Relaxed structures: Mo6GaSi

In Mo6GaSi, one Mo atom in 24 was replaced by Nb or W. All runs used one cell of 32 atoms, in which the atoms and the lattice relaxed.

Mo6GaSi (Pm-3), relaxed in r2SCAN+SOC:
{"group": "Pm-3", "cell": {"a": 4.912}, "sites": [["Ga", "1a", 0, 0, 0], ["Mo", "6f", 0, 0.5, 0.2523], ["Si", "1b", 0.5, 0.5, 0.5]]}

Nb substituting for Mo in Mo6GaSi (Pm-3), 1 in 24, relaxed in r2SCAN:
{"group": "Imm2", "cell": {"a": 9.838, "b": 9.841, "c": 9.838}, "sites": [["Ga", "4c", 0.2491, 0, 0.2506], ["Ga", "4c", 0.2499, 0, 0.7498], ["Mo", "2a", 0, 0, 0.1235], ["Mo", "2a", 0, 0, 0.3761], ["Mo", "2a", 0, 0, 0.6243], ["Mo", "2a", 0, 0, 0.8761], ["Mo", "2b", 0, 0.5, 0.1242], ["Mo", "2b", 0, 0.5, 0.3746], ["Mo", "2b", 0, 0.5, 0.878], ["Mo", "8e", 0.124, 0.2501, 0.2497], ["Mo", "8e", 0.124, 0.2493, 0.7504], ["Mo", "8e", 0.2496, 0.1262, 0.9996], ["Mo", "8e", 0.2498, 0.3738, 0.0002], ["Nb", "2b", 0, 0.5, 0.6243], ["Si", "4d", 0, 0.2487, 0.4994], ["Si", "4d", 0, 0.2499, 0]]}

Nb substituting for Mo in Mo6GaSi (Pm-3), 1 in 24, relaxed in PBEsol:
{"group": "Imm2", "cell": {"a": 9.787, "b": 9.79, "c": 9.786}, "sites": [["Ga", "4c", 0.2492, 0, 0.2506], ["Ga", "4c", 0.25, 0, 0.7498], ["Mo", "2a", 0, 0, 0.1236], ["Mo", "2a", 0, 0, 0.376], ["Mo", "2a", 0, 0, 0.6243], ["Mo", "2a", 0, 0, 0.8761], ["Mo", "2b", 0, 0.5, 0.1242], ["Mo", "2b", 0, 0.5, 0.3747], ["Mo", "2b", 0, 0.5, 0.8777], ["Mo", "8e", 0.124, 0.2501, 0.2497], ["Mo", "8e", 0.1241, 0.2493, 0.7504], ["Mo", "8e", 0.2495, 0.1261, 0.9996], ["Mo", "8e", 0.2498, 0.3739, 0.0002], ["Nb", "2b", 0, 0.5, 0.6243], ["Si", "4d", 0, 0.2488, 0.4994], ["Si", "4d", 0, 0.25, 0]]}

Nb substituting for Mo in Mo6GaSi (Pm-3), 1 in 24, relaxed in r2SCAN+SOC:
{"group": "Imm2", "cell": {"a": 9.839, "b": 9.842, "c": 9.838}, "sites": [["Ga", "4c", 0.2491, 0, 0.2506], ["Ga", "4c", 0.2499, 0, 0.7498], ["Mo", "2a", 0, 0, 0.1235], ["Mo", "2a", 0, 0, 0.376], ["Mo", "2a", 0, 0, 0.6243], ["Mo", "2a", 0, 0, 0.8761], ["Mo", "2b", 0, 0.5, 0.1242], ["Mo", "2b", 0, 0.5, 0.3746], ["Mo", "2b", 0, 0.5, 0.8779], ["Mo", "8e", 0.124, 0.2501, 0.2497], ["Mo", "8e", 0.124, 0.2493, 0.7504], ["Mo", "8e", 0.2496, 0.1262, 0.9996], ["Mo", "8e", 0.2498, 0.3738, 0.0002], ["Nb", "2b", 0, 0.5, 0.6243], ["Si", "4d", 0, 0.2487, 0.4994], ["Si", "4d", 0, 0.2499, 0]]}

W substituting for Mo in Mo6GaSi (Pm-3), 1 in 24, relaxed in r2SCAN:
{"group": "Imm2", "cell": {"a": 9.82, "b": 9.82, "c": 9.835}, "sites": [["Ga", "4d", 0, 0.2501, 0.9996], ["Ga", "4d", 0, 0.2503, 0.4999], ["Mo", "2a", 0, 0, 0.3753], ["Mo", "2a", 0, 0, 0.626], ["Mo", "2a", 0, 0, 0.8728], ["Mo", "2b", 0, 0.5, 0.1262], ["Mo", "2b", 0, 0.5, 0.3738], ["Mo", "2b", 0, 0.5, 0.6261], ["Mo", "2b", 0, 0.5, 0.8738], ["Mo", "8e", 0.1261, 0.2495, 0.2498], ["Mo", "8e", 0.1261, 0.25, 0.7499], ["Mo", "8e", 0.2496, 0.1239, 0.0002], ["Mo", "8e", 0.2499, 0.1238, 0.5001], ["Si", "4c", 0.2498, 0, 0.2502], ["Si", "4c", 0.2498, 0.5, 0.2502], ["W", "2a", 0, 0, 0.126]]}

W substituting for Mo in Mo6GaSi (Pm-3), 1 in 24, relaxed in PBEsol:
{"group": "Imm2", "cell": {"a": 9.771, "b": 9.771, "c": 9.786}, "sites": [["Ga", "4c", 0.2497, 0.5, 0.2501], ["Ga", "4c", 0.2498, 0.5, 0.7504], ["Mo", "2a", 0, 0, 0.3773], ["Mo", "2a", 0, 0, 0.624], ["Mo", "2a", 0, 0, 0.8746], ["Mo", "2b", 0, 0.5, 0.124], ["Mo", "2b", 0, 0.5, 0.3761], ["Mo", "2b", 0, 0.5, 0.6238], ["Mo", "2b", 0, 0.5, 0.8761], ["Mo", "8e", 0.1239, 0.2499, 0.7499], ["Mo", "8e", 0.124, 0.2496, 0.2498], ["Mo", "8e", 0.2495, 0.126, 0.0002], ["Mo", "8e", 0.25, 0.126, 0.5001], ["Si", "4d", 0, 0.2499, 0.9997], ["Si", "4d", 0, 0.2502, 0.4998], ["W", "2a", 0, 0, 0.1241]]}

W substituting for Mo in Mo6GaSi (Pm-3), 1 in 24, relaxed in r2SCAN+SOC:
{"group": "Imm2", "cell": {"a": 9.821, "b": 9.821, "c": 9.835}, "sites": [["Ga", "4d", 0, 0.2501, 0.9996], ["Ga", "4d", 0, 0.2503, 0.4999], ["Mo", "2a", 0, 0, 0.3753], ["Mo", "2a", 0, 0, 0.626], ["Mo", "2a", 0, 0, 0.8727], ["Mo", "2b", 0, 0.5, 0.1262], ["Mo", "2b", 0, 0.5, 0.3738], ["Mo", "2b", 0, 0.5, 0.6261], ["Mo", "2b", 0, 0.5, 0.8738], ["Mo", "8e", 0.1261, 0.2495, 0.2498], ["Mo", "8e", 0.1261, 0.25, 0.7499], ["Mo", "8e", 0.2496, 0.1239, 0.0002], ["Mo", "8e", 0.2499, 0.1238, 0.5001], ["Si", "4c", 0.2497, 0, 0.2502], ["Si", "4c", 0.2498, 0.5, 0.2502], ["W", "2a", 0, 0, 0.126]]}
